Relaxed surfaces of Ba5Al18PtAu (P4/nmm)

Miller indices refer to the conventional cell with roughly a = 4.5 Å, c = 56.2 Å. A slab's termination, or an adsorbate's site, needn't be the most stable one. Unless it was free, the lattice is the bulk crystal's, which may come from another functional.

A (100) slab with Ba10 beyond the crystal's formula (Al90Au5Ba35Pt5), relaxed in r2SCAN:
135
Lattice="4.5232 0 0 0 56.5609 0 0 0 29.3695" pbc="T T F"
Ba 1.131 31.141 8.002
Ba 1.131 42.507 8.036
Ba 1.131 53.713 7.999
Ba 1.131 8.246 8.108
Ba 1.131 19.697 8.096
Ba 3.392 2.881 10.023
Ba 3.392 14.132 10.001
Ba 3.392 25.457 9.998
Al 3.392 29.723 10.036
Ba 3.392 36.77 10.012
Ba 3.392 48.116 10.013
Al 3.392 52.315 10.048
Al 3.392 55.121 10.046
Al 3.392 21.129 10.111
Al 3.392 32.528 10.072
Al 3.392 41.067 10.086
Al 3.392 43.883 10.094
Pt 3.392 7.044 10.203
Al 3.392 9.624 10.189
Al 1.131 11.148 10.217
Au 3.392 18.405 10.187
Al 1.131 22.559 10.199
Al 1.131 28.33 10.167
Al 1.131 56.512 10.22
Al 1.131 5.811 10.342
Al 1.131 17.021 10.275
Al 1.131 33.913 10.281
Al 1.131 39.699 10.321
Al 1.131 45.26 10.352
Al 1.131 50.975 10.392
Al 1.131 1.493 12.377
Al 1.131 4.149 12.414
Al 3.392 5.721 12.422
Al 3.392 11.22 12.424
Al 1.131 12.735 12.366
Al 1.131 15.417 12.374
Al 3.392 16.961 12.409
Al 3.392 22.603 12.425
Al 1.131 24.117 12.363
Al 1.131 26.803 12.358
Al 3.392 28.307 12.378
Al 3.392 33.967 12.399
Al 1.131 35.568 12.38
Au 1.131 38.179 12.37
Al 3.392 39.572 12.411
Al 3.392 45.327 12.419
Al 1.131 47.006 12.388
Pt 1.131 49.542 12.384
Al 3.392 50.778 12.417
Al 3.392 56.533 12.398
Ba 1.131 8.445 12.488
Ba 1.131 19.78 12.475
Ba 1.131 31.109 12.464
Ba 1.131 42.414 12.495
Ba 1.131 53.661 12.475
Al 1.131 0.014 14.685
Ba 3.392 2.863 14.685
Al 1.131 5.729 14.685
Pt 3.392 6.953 14.685
Al 3.392 9.615 14.685
Al 1.131 11.251 14.685
Ba 3.392 14.127 14.685
Al 1.131 16.96 14.685
Au 3.392 18.312 14.685
Al 3.392 21.05 14.685
Al 1.131 22.638 14.685
Ba 3.392 25.461 14.685
Al 1.131 28.231 14.685
Al 3.392 29.737 14.685
Al 3.392 32.513 14.685
Al 1.131 34.019 14.685
Ba 3.392 36.763 14.685
Al 1.131 39.513 14.685
Al 3.392 41.056 14.685
Al 3.392 43.857 14.685
Al 1.131 45.363 14.685
Ba 3.392 48.096 14.685
Al 1.131 50.726 14.685
Al 3.392 52.306 14.685
Al 3.392 55.07 14.685
Al 3.392 5.721 16.948
Ba 1.131 8.445 16.881
Al 3.392 11.22 16.945
Ba 1.131 19.78 16.895
Al 3.392 22.603 16.944
Ba 1.131 31.109 16.905
Ba 1.131 42.414 16.875
Ba 1.131 53.661 16.895
Al 1.131 1.493 16.992
Al 1.131 4.149 16.955
Al 1.131 12.735 17.004
Al 1.131 15.417 16.995
Al 3.392 16.961 16.961
Al 1.131 24.117 17.006
Al 1.131 26.803 17.012
Al 3.392 28.307 16.991
Al 3.392 33.967 16.97
Al 1.131 35.568 16.989
Au 1.131 38.179 17
Al 3.392 39.572 16.958
Al 3.392 45.327 16.95
Al 1.131 47.006 16.981
Pt 1.131 49.542 16.986
Al 3.392 50.778 16.953
Al 3.392 56.533 16.971
Al 1.131 5.811 19.027
Al 1.131 39.699 19.049
Al 1.131 45.26 19.018
Al 1.131 50.975 18.977
Al 1.131 17.021 19.095
Al 1.131 33.913 19.089
Al 1.131 56.512 19.15
Pt 3.392 7.044 19.166
Al 3.392 9.624 19.18
Al 1.131 11.148 19.152
Au 3.392 18.405 19.183
Al 1.131 22.559 19.17
Al 1.131 28.33 19.203
Ba 3.392 2.881 19.347
Al 3.392 21.129 19.258
Al 3.392 29.723 19.333
Al 3.392 32.528 19.297
Al 3.392 41.067 19.283
Al 3.392 43.883 19.276
Al 3.392 52.315 19.322
Al 3.392 55.121 19.323
Ba 3.392 14.132 19.368
Ba 3.392 25.457 19.372
Ba 3.392 36.77 19.358
Ba 3.392 48.116 19.357
Ba 1.131 8.246 21.262
Ba 1.131 19.697 21.273
Ba 1.131 42.507 21.333
Ba 1.131 31.141 21.367
Ba 1.131 53.713 21.371

A (100) slab with Al2Ba10 beyond the crystal's formula (Al92Au5Ba35Pt5), relaxed in r2SCAN:
137
Lattice="4.5232 0 0 0 56.5609 0 0 0 29.3695" pbc="T T F"
Ba 1.131 8.48 7.989
Ba 1.131 31.14 7.997
Ba 1.131 42.479 8.028
Ba 1.131 53.683 8.009
Ba 1.131 19.731 8.08
Al 3.392 5.863 8.355
Ba 3.392 2.743 10.002
Ba 3.392 14.168 10.008
Ba 3.392 25.473 9.994
Al 3.392 29.727 10.034
Ba 3.392 36.756 10.005
Ba 3.392 48.079 10.008
Al 3.392 52.267 10.046
Al 3.392 21.154 10.1
Al 3.392 32.525 10.068
Al 3.392 41.042 10.08
Al 3.392 43.85 10.089
Al 3.392 55.064 10.065
Al 1.131 5.78 10.225
Al 3.392 9.73 10.222
Au 3.392 18.441 10.173
Al 1.131 22.584 10.191
Al 1.131 28.335 10.164
Al 1.131 11.213 10.255
Al 1.131 17.057 10.263
Al 1.131 33.908 10.276
Al 1.131 39.677 10.314
Al 1.131 45.225 10.347
Al 1.131 56.427 10.275
Pt 3.392 7.174 10.351
Al 1.131 50.93 10.39
Al 1.131 4.142 12.35
Al 1.131 1.469 12.39
Al 3.392 5.696 12.441
Al 1.131 12.794 12.389
Al 1.131 15.471 12.374
Al 3.392 17.007 12.4
Al 3.392 22.622 12.419
Al 1.131 24.131 12.362
Al 1.131 26.814 12.359
Al 3.392 28.315 12.378
Al 3.392 33.962 12.397
Al 1.131 35.558 12.379
Au 1.131 38.165 12.367
Al 3.392 39.553 12.409
Al 3.392 45.292 12.416
Al 1.131 46.968 12.386
Pt 1.131 49.5 12.384
Al 3.392 50.733 12.415
Al 3.392 56.495 12.42
Ba 1.131 8.427 12.5
Al 3.392 11.27 12.482
Ba 1.131 19.812 12.466
Ba 1.131 31.11 12.462
Ba 1.131 42.385 12.492
Ba 1.131 53.599 12.486
Ba 3.392 2.872 14.685
Al 1.131 5.676 14.685
Pt 3.392 6.937 14.685
Al 3.392 9.625 14.685
Al 1.131 11.282 14.685
Ba 3.392 14.198 14.685
Al 1.131 17.011 14.685
Au 3.392 18.35 14.685
Al 3.392 21.07 14.685
Al 1.131 22.655 14.685
Ba 3.392 25.476 14.685
Al 1.131 28.239 14.685
Al 3.392 29.743 14.685
Al 3.392 32.511 14.685
Al 1.131 34.014 14.685
Ba 3.392 36.75 14.685
Al 1.131 39.493 14.685
Al 3.392 41.032 14.685
Al 3.392 43.827 14.685
Al 1.131 45.327 14.685
Ba 3.392 48.053 14.685
Al 1.131 50.679 14.685
Al 3.392 52.255 14.685
Al 3.392 55.024 14.685
Al 1.131 56.537 14.685
Al 3.392 5.696 16.929
Ba 1.131 8.427 16.87
Al 3.392 11.27 16.887
Ba 1.131 19.812 16.904
Ba 1.131 31.11 16.907
Ba 1.131 42.385 16.877
Ba 1.131 53.599 16.883
Al 3.392 56.495 16.949
Al 1.131 1.469 16.98
Al 1.131 4.142 17.02
Al 1.131 12.794 16.98
Al 1.131 15.471 16.996
Al 3.392 17.007 16.969
Al 3.392 22.622 16.95
Al 1.131 24.131 17.008
Al 1.131 26.814 17.011
Al 3.392 28.315 16.991
Al 3.392 33.962 16.973
Al 1.131 35.558 16.991
Au 1.131 38.165 17.003
Al 3.392 39.553 16.96
Al 3.392 45.292 16.954
Al 1.131 46.968 16.984
Pt 1.131 49.5 16.986
Al 3.392 50.733 16.954
Pt 3.392 7.174 19.019
Al 1.131 45.225 19.022
Al 1.131 50.93 18.979
Al 1.131 5.78 19.144
Al 3.392 9.73 19.148
Al 1.131 11.213 19.115
Al 1.131 17.057 19.106
Al 1.131 33.908 19.094
Al 1.131 39.677 19.055
Al 1.131 56.427 19.094
Au 3.392 18.441 19.196
Al 1.131 22.584 19.178
Al 1.131 28.335 19.205
Al 3.392 21.154 19.269
Al 3.392 29.727 19.335
Al 3.392 32.525 19.301
Al 3.392 41.042 19.289
Al 3.392 43.85 19.281
Al 3.392 52.267 19.324
Al 3.392 55.064 19.304
Ba 3.392 2.743 19.368
Ba 3.392 14.168 19.361
Ba 3.392 25.473 19.376
Ba 3.392 36.756 19.365
Ba 3.392 48.079 19.362
Al 3.392 5.863 21.014
Ba 1.131 19.731 21.289
Ba 1.131 42.479 21.341
Ba 1.131 8.48 21.381
Ba 1.131 31.14 21.373
Ba 1.131 53.683 21.36

A (100) slab with Al36Au2Ba20 beyond the crystal's formula (Al90Au5Ba35Pt3), relaxed in r2SCAN:
133
Lattice="4.5232 0 0 0 56.5609 0 0 0 29.3695" pbc="T T F"
Ba 1.131 31.18 7.984
Ba 1.131 42.46 8.013
Ba 1.131 53.593 7.984
Ba 1.131 19.788 8.085
Ba 1.131 8.297 8.363
Ba 3.392 2.703 10.023
Al 3.392 10.193 9.953
Ba 3.392 25.535 9.985
Al 3.392 29.771 10.026
Ba 3.392 36.768 9.994
Ba 3.392 48.029 9.991
Al 3.392 52.199 10.033
Al 3.392 54.991 10.039
Ba 3.392 14.253 10.054
Al 3.392 21.22 10.103
Al 3.392 32.558 10.061
Al 3.392 41.032 10.071
Al 3.392 43.827 10.079
Au 3.392 18.512 10.182
Al 1.131 22.65 10.182
Al 1.131 28.384 10.155
Al 1.131 56.365 10.246
Al 1.131 11.423 10.3
Al 1.131 17.136 10.288
Al 1.131 33.936 10.268
Al 1.131 39.672 10.305
Al 1.131 45.198 10.336
Al 1.131 5.523 10.381
Al 1.131 50.868 10.376
Al 1.131 1.353 12.392
Al 1.131 4.024 12.444
Ba 1.131 8.441 12.369
Al 1.131 15.554 12.404
Al 3.392 17.092 12.413
Al 3.392 22.697 12.415
Al 1.131 24.197 12.355
Al 1.131 26.871 12.353
Al 3.392 28.366 12.373
Al 3.392 33.985 12.393
Al 1.131 35.576 12.376
Au 1.131 38.175 12.366
Al 3.392 39.553 12.403
Al 3.392 45.263 12.41
Al 1.131 46.929 12.381
Pt 1.131 49.453 12.381
Al 3.392 50.678 12.408
Al 3.392 56.392 12.406
Al 3.392 5.625 12.516
Al 3.392 11.337 12.483
Al 1.131 12.886 12.478
Ba 1.131 19.903 12.468
Ba 1.131 31.147 12.459
Ba 1.131 42.371 12.487
Ba 1.131 53.536 12.475
Ba 3.392 2.706 14.685
Al 1.131 5.701 14.685
Pt 3.392 6.948 14.685
Al 3.392 9.568 14.685
Al 1.131 11.269 14.685
Ba 3.392 14.281 14.685
Al 1.131 17.114 14.685
Au 3.392 18.447 14.685
Al 3.392 21.157 14.685
Al 1.131 22.735 14.685
Ba 3.392 25.536 14.685
Al 1.131 28.286 14.685
Al 3.392 29.785 14.685
Al 3.392 32.541 14.685
Al 1.131 34.038 14.685
Ba 3.392 36.76 14.685
Al 1.131 39.493 14.685
Al 3.392 41.025 14.685
Al 3.392 43.805 14.685
Al 1.131 45.299 14.685
Ba 3.392 48.009 14.685
Al 1.131 50.621 14.685
Al 3.392 52.184 14.685
Al 3.392 54.929 14.685
Al 1.131 56.427 14.685
Al 1.131 4.024 16.925
Al 3.392 5.625 16.853
Al 3.392 11.337 16.887
Al 1.131 12.886 16.891
Ba 1.131 19.903 16.901
Ba 1.131 31.147 16.911
Ba 1.131 42.371 16.882
Ba 1.131 53.536 16.895
Al 1.131 1.353 16.977
Ba 1.131 8.441 17.001
Al 1.131 15.554 16.966
Al 3.392 17.092 16.957
Al 3.392 22.697 16.955
Al 1.131 24.197 17.014
Al 1.131 26.871 17.016
Al 3.392 28.366 16.997
Al 3.392 33.985 16.977
Al 1.131 35.576 16.994
Au 1.131 38.175 17.004
Al 3.392 39.553 16.966
Al 3.392 45.263 16.96
Al 1.131 46.929 16.988
Pt 1.131 49.453 16.989
Al 3.392 50.678 16.962
Al 3.392 56.392 16.964
Al 1.131 5.523 18.988
Al 1.131 45.198 19.034
Al 1.131 50.868 18.994
Al 1.131 11.423 19.069
Al 1.131 17.136 19.082
Al 1.131 33.936 19.102
Al 1.131 39.672 19.065
Al 1.131 56.365 19.123
Au 3.392 18.512 19.188
Al 1.131 22.65 19.187
Al 1.131 28.384 19.215
Ba 3.392 2.703 19.346
Ba 3.392 14.253 19.316
Al 3.392 21.22 19.266
Al 3.392 29.771 19.344
Al 3.392 32.558 19.309
Al 3.392 41.032 19.298
Al 3.392 43.827 19.291
Al 3.392 52.199 19.336
Al 3.392 54.991 19.33
Al 3.392 10.193 19.417
Ba 3.392 25.535 19.385
Ba 3.392 36.768 19.376
Ba 3.392 48.029 19.378
Ba 1.131 8.297 21.006
Ba 1.131 19.788 21.284
Ba 1.131 31.18 21.385
Ba 1.131 42.46 21.356
Ba 1.131 53.593 21.385

A (100) slab with Al14AuBa13Pt beyond the crystal's formula (Al86Au5Ba33Pt5), relaxed in r2SCAN:
129
Lattice="4.5232 0 0 0 56.5609 0 0 0 29.3695" pbc="T T F"
Ba 1.131 31.204 7.978
Ba 1.131 42.515 8.029
Ba 1.131 53.698 7.992
Ba 1.131 8.226 8.112
Ba 3.392 2.856 10.02
Ba 3.392 14.028 10.012
Al 3.392 29.779 10.015
Ba 3.392 36.805 10
Ba 3.392 48.113 10.006
Al 3.392 52.301 10.042
Al 3.392 55.101 10.042
Ba 3.392 25.628 10.11
Al 3.392 32.571 10.059
Al 3.392 41.081 10.081
Al 3.392 43.891 10.088
Pt 3.392 7.019 10.202
Al 3.392 9.599 10.199
Al 1.131 11.117 10.247
Al 1.131 16.878 10.162
Al 1.131 28.377 10.157
Al 1.131 56.492 10.214
Al 1.131 5.784 10.336
Au 3.392 17.876 10.252
Al 1.131 33.958 10.261
Al 1.131 39.719 10.315
Al 1.131 45.266 10.346
Al 1.131 50.965 10.387
Ba 1.131 19.94 12.181
Al 1.131 24.115 12.324
Al 1.131 1.469 12.374
Al 1.131 4.122 12.41
Al 3.392 5.692 12.422
Al 3.392 11.19 12.438
Al 1.131 12.72 12.38
Al 1.131 15.427 12.417
Al 1.131 26.859 12.366
Al 3.392 28.382 12.354
Al 3.392 34.007 12.389
Al 1.131 35.599 12.375
Au 1.131 38.206 12.367
Al 3.392 39.594 12.41
Al 3.392 45.333 12.415
Al 1.131 47.008 12.386
Pt 1.131 49.539 12.383
Al 3.392 50.771 12.415
Al 3.392 56.514 12.394
Ba 1.131 8.404 12.494
Ba 1.131 31.169 12.453
Ba 1.131 42.428 12.493
Ba 1.131 53.649 12.473
Al 3.392 16.96 12.607
Al 3.392 22.779 12.673
Al 1.131 -0.004 14.685
Ba 3.392 2.842 14.685
Al 1.131 5.694 14.685
Pt 3.392 6.921 14.685
Al 3.392 9.587 14.685
Al 1.131 11.225 14.685
Ba 3.392 14.052 14.685
Al 1.131 17.053 14.685
Au 3.392 18.455 14.685
Al 3.392 21.009 14.685
Al 1.131 22.756 14.685
Ba 3.392 25.673 14.685
Al 1.131 28.312 14.685
Al 3.392 29.784 14.685
Al 3.392 32.565 14.685
Al 1.131 34.06 14.685
Ba 3.392 36.791 14.685
Al 1.131 39.535 14.685
Al 3.392 41.074 14.685
Al 3.392 43.869 14.685
Al 1.131 45.371 14.685
Ba 3.392 48.094 14.685
Al 1.131 50.719 14.685
Al 3.392 52.296 14.685
Al 3.392 55.054 14.685
Al 3.392 22.779 16.697
Al 3.392 16.96 16.762
Al 3.392 5.692 16.947
Ba 1.131 8.404 16.875
Al 3.392 11.19 16.932
Ba 1.131 31.169 16.917
Ba 1.131 42.428 16.877
Ba 1.131 53.649 16.897
Al 1.131 1.469 16.996
Al 1.131 4.122 16.959
Al 1.131 12.72 16.99
Al 1.131 15.427 16.953
Al 1.131 24.115 17.046
Al 1.131 26.859 17.003
Al 3.392 28.382 17.015
Al 3.392 34.007 16.981
Al 1.131 35.599 16.995
Au 1.131 38.206 17.002
Al 3.392 39.594 16.96
Al 3.392 45.333 16.954
Al 1.131 47.008 16.984
Pt 1.131 49.539 16.987
Al 3.392 50.771 16.955
Al 3.392 56.514 16.975
Ba 1.131 19.94 17.188
Al 1.131 5.784 19.033
Al 1.131 45.266 19.024
Al 1.131 50.965 18.982
Al 1.131 11.117 19.123
Au 3.392 17.876 19.117
Al 1.131 33.958 19.109
Al 1.131 39.719 19.054
Pt 3.392 7.019 19.167
Al 3.392 9.599 19.17
Al 1.131 16.878 19.207
Al 1.131 28.377 19.212
Al 1.131 56.492 19.156
Ba 3.392 2.856 19.35
Ba 3.392 25.628 19.26
Al 3.392 32.571 19.311
Al 3.392 41.081 19.289
Al 3.392 43.891 19.281
Al 3.392 52.301 19.328
Al 3.392 55.101 19.327
Ba 3.392 14.028 19.358
Al 3.392 29.779 19.354
Ba 3.392 36.805 19.37
Ba 3.392 48.113 19.364
Ba 1.131 8.226 21.258
Ba 1.131 42.515 21.341
Ba 1.131 31.204 21.392
Ba 1.131 53.698 21.377

A (100) slab with Au2Ba10 beyond the crystal's formula (Al90Au7Ba35Pt5), relaxed in r2SCAN:
137
Lattice="4.5232 0 0 0 56.5609 0 0 0 29.3695" pbc="T T F"
Ba 1.131 31.151 8.009
Ba 1.131 42.303 8.003
Ba 1.131 53.706 7.996
Ba 1.131 8.237 8.109
Ba 1.131 19.688 8.099
Au 1.131 38.696 8.159
Ba 3.392 36.801 9.824
Ba 3.392 2.872 10.023
Ba 3.392 14.122 10.003
Ba 3.392 25.454 10
Al 3.392 29.72 10.041
Ba 3.392 48.103 10.003
Al 3.392 52.308 10.046
Al 3.392 55.113 10.044
Al 3.392 21.12 10.113
Al 3.392 32.516 10.08
Al 3.392 43.87 10.073
Pt 3.392 7.035 10.203
Al 3.392 9.615 10.19
Al 1.131 11.139 10.218
Au 3.392 18.4 10.187
Al 1.131 22.552 10.2
Al 1.131 28.328 10.171
Al 3.392 41.138 10.187
Al 1.131 56.504 10.218
Al 1.131 5.801 10.342
Al 1.131 17.014 10.276
Al 1.131 33.899 10.291
Al 1.131 45.246 10.334
Al 1.131 39.732 10.39
Al 1.131 50.97 10.392
Al 1.131 35.594 12.343
Al 1.131 1.484 12.377
Al 1.131 4.14 12.414
Al 3.392 5.712 12.422
Al 3.392 11.211 12.425
Al 1.131 12.726 12.367
Al 1.131 15.408 12.374
Al 3.392 16.953 12.41
Al 3.392 22.596 12.426
Al 1.131 24.111 12.364
Al 1.131 26.797 12.358
Al 3.392 28.302 12.381
Al 3.392 33.974 12.393
Au 1.131 38.178 12.389
Al 3.392 39.548 12.396
Al 3.392 45.328 12.398
Al 1.131 47.002 12.377
Pt 1.131 49.537 12.382
Al 3.392 50.768 12.411
Al 3.392 56.525 12.396
Ba 1.131 8.435 12.488
Ba 1.131 19.774 12.475
Ba 1.131 31.108 12.471
Ba 1.131 42.422 12.512
Ba 1.131 53.656 12.474
Al 1.131 0.005 14.685
Ba 3.392 2.854 14.685
Al 1.131 5.72 14.685
Pt 3.392 6.943 14.685
Al 3.392 9.604 14.685
Al 1.131 11.241 14.685
Ba 3.392 14.119 14.685
Al 1.131 16.954 14.685
Au 3.392 18.305 14.685
Al 3.392 21.042 14.685
Al 1.131 22.632 14.685
Ba 3.392 25.457 14.685
Al 1.131 28.228 14.685
Al 3.392 29.735 14.685
Al 3.392 32.522 14.685
Al 1.131 34.031 14.685
Ba 3.392 36.769 14.685
Al 1.131 39.521 14.685
Al 3.392 41.045 14.685
Al 3.392 43.872 14.685
Al 1.131 45.368 14.685
Ba 3.392 48.082 14.685
Al 1.131 50.715 14.685
Al 3.392 52.293 14.685
Al 3.392 55.06 14.685
Al 3.392 5.712 16.948
Ba 1.131 8.435 16.881
Al 3.392 11.211 16.945
Ba 1.131 19.774 16.895
Al 3.392 22.596 16.943
Ba 1.131 31.108 16.899
Ba 1.131 42.422 16.858
Ba 1.131 53.656 16.896
Al 1.131 1.484 16.992
Al 1.131 4.14 16.955
Al 1.131 12.726 17.002
Al 1.131 15.408 16.995
Al 3.392 16.953 16.96
Al 1.131 24.111 17.005
Al 1.131 26.797 17.011
Al 3.392 28.302 16.988
Al 3.392 33.974 16.977
Al 1.131 35.594 17.027
Au 1.131 38.178 16.98
Al 3.392 39.548 16.974
Al 3.392 45.328 16.972
Al 1.131 47.002 16.992
Pt 1.131 49.537 16.987
Al 3.392 50.768 16.958
Al 3.392 56.525 16.973
Al 1.131 5.801 19.028
Al 1.131 39.732 18.98
Al 1.131 45.246 19.035
Al 1.131 50.97 18.978
Al 1.131 17.014 19.093
Al 1.131 33.899 19.078
Pt 3.392 7.035 19.166
Al 3.392 9.615 19.179
Al 1.131 11.139 19.151
Au 3.392 18.4 19.182
Al 1.131 22.552 19.169
Al 1.131 28.328 19.199
Al 3.392 41.138 19.183
Al 1.131 56.504 19.151
Ba 3.392 2.872 19.346
Al 3.392 21.12 19.256
Al 3.392 29.72 19.328
Al 3.392 32.516 19.289
Al 3.392 43.87 19.297
Al 3.392 52.308 19.324
Al 3.392 55.113 19.325
Ba 3.392 14.122 19.367
Ba 3.392 25.454 19.369
Ba 3.392 48.103 19.366
Ba 3.392 36.801 19.545
Au 1.131 38.696 21.211
Ba 1.131 8.237 21.26
Ba 1.131 19.688 21.271
Ba 1.131 31.151 21.361
Ba 1.131 42.303 21.366
Ba 1.131 53.706 21.373

A (100) slab with Al16AuBa15Pt beyond the crystal's formula (Al88Au5Ba35Pt5), relaxed in r2SCAN:
133
Lattice="4.5232 0 0 0 56.5609 0 0 0 29.3695" pbc="T T F"
Ba 1.131 53.724 7.917
Ba 1.131 31.161 8.016
Ba 1.131 42.566 8.04
Ba 1.131 8.155 8.107
Ba 1.131 19.652 8.121
Ba 3.392 2.767 10.03
Ba 3.392 14.053 10.014
Ba 3.392 25.447 10.007
Al 3.392 29.736 10.044
Ba 3.392 36.814 10.019
Ba 3.392 48.206 10.005
Al 3.392 55.267 10.013
Al 3.392 21.098 10.125
Al 3.392 32.554 10.081
Al 3.392 41.126 10.09
Al 3.392 43.953 10.094
Al 3.392 52.412 10.07
Pt 3.392 6.967 10.188
Al 3.392 9.546 10.188
Al 1.131 11.068 10.229
Au 3.392 18.365 10.205
Al 1.131 22.531 10.211
Al 1.131 28.337 10.175
Al 1.131 5.683 10.304
Al 1.131 16.964 10.29
Al 1.131 33.943 10.291
Al 1.131 39.756 10.325
Al 1.131 45.338 10.338
Al 1.131 51.034 10.396
Al 1.131 1.373 12.334
Al 1.131 4.03 12.367
Al 3.392 5.622 12.39
Al 3.392 11.127 12.437
Al 1.131 12.653 12.377
Al 1.131 15.346 12.381
Al 3.392 16.9 12.414
Al 3.392 22.582 12.431
Al 1.131 24.103 12.366
Al 1.131 26.799 12.361
Al 3.392 28.31 12.382
Al 3.392 34.002 12.405
Al 1.131 35.608 12.384
Au 1.131 38.227 12.37
Al 3.392 39.629 12.413
Al 3.392 45.409 12.41
Al 1.131 47.08 12.378
Pt 1.131 49.617 12.406
Al 3.392 50.871 12.416
Ba 1.131 53.791 12.436
Al 3.392 56.537 12.392
Ba 1.131 8.327 12.471
Ba 1.131 19.738 12.481
Ba 1.131 31.127 12.468
Ba 1.131 42.484 12.496
Al 1.131 0.03 14.685
Ba 3.392 2.816 14.685
Al 1.131 5.626 14.685
Pt 3.392 6.83 14.685
Al 3.392 9.492 14.685
Al 1.131 11.147 14.685
Ba 3.392 14.049 14.685
Al 1.131 16.904 14.685
Au 3.392 18.264 14.685
Al 3.392 21.023 14.685
Al 1.131 22.617 14.685
Ba 3.392 25.451 14.685
Al 1.131 28.234 14.685
Al 3.392 29.747 14.685
Al 3.392 32.538 14.685
Al 1.131 34.051 14.685
Ba 3.392 36.812 14.685
Al 1.131 39.571 14.685
Al 3.392 41.118 14.685
Al 3.392 43.943 14.685
Al 1.131 45.451 14.685
Ba 3.392 48.189 14.685
Al 1.131 50.832 14.685
Al 3.392 52.399 14.685
Al 3.392 55.095 14.685
Ba 1.131 8.327 16.898
Al 3.392 11.127 16.932
Ba 1.131 19.738 16.888
Al 3.392 22.582 16.938
Ba 1.131 31.127 16.901
Ba 1.131 42.484 16.873
Ba 1.131 53.791 16.934
Al 1.131 1.373 17.036
Al 1.131 4.03 17.002
Al 3.392 5.622 16.979
Al 1.131 12.653 16.993
Al 1.131 15.346 16.988
Al 3.392 16.9 16.955
Al 1.131 24.103 17.003
Al 1.131 26.799 17.008
Al 3.392 28.31 16.987
Al 3.392 34.002 16.964
Al 1.131 35.608 16.985
Au 1.131 38.227 17
Al 3.392 39.629 16.956
Al 3.392 45.409 16.96
Al 1.131 47.08 16.991
Pt 1.131 49.617 16.963
Al 3.392 50.871 16.953
Al 3.392 56.537 16.977
Al 1.131 39.756 19.045
Al 1.131 45.338 19.032
Al 1.131 51.034 18.973
Al 1.131 5.683 19.065
Al 1.131 11.068 19.14
Al 1.131 16.964 19.079
Al 1.131 33.943 19.079
Pt 3.392 6.967 19.182
Al 3.392 9.546 19.182
Au 3.392 18.365 19.165
Al 3.392 21.098 19.245
Al 1.131 22.531 19.158
Al 1.131 28.337 19.194
Ba 3.392 2.767 19.339
Al 3.392 29.736 19.325
Al 3.392 32.554 19.288
Al 3.392 41.126 19.28
Al 3.392 43.953 19.276
Al 3.392 52.412 19.3
Ba 3.392 14.053 19.356
Ba 3.392 25.447 19.362
Ba 3.392 36.814 19.35
Ba 3.392 48.206 19.365
Al 3.392 55.267 19.356
Ba 1.131 19.652 21.249
Ba 1.131 8.155 21.263
Ba 1.131 42.566 21.33
Ba 1.131 31.161 21.354
Ba 1.131 53.724 21.452
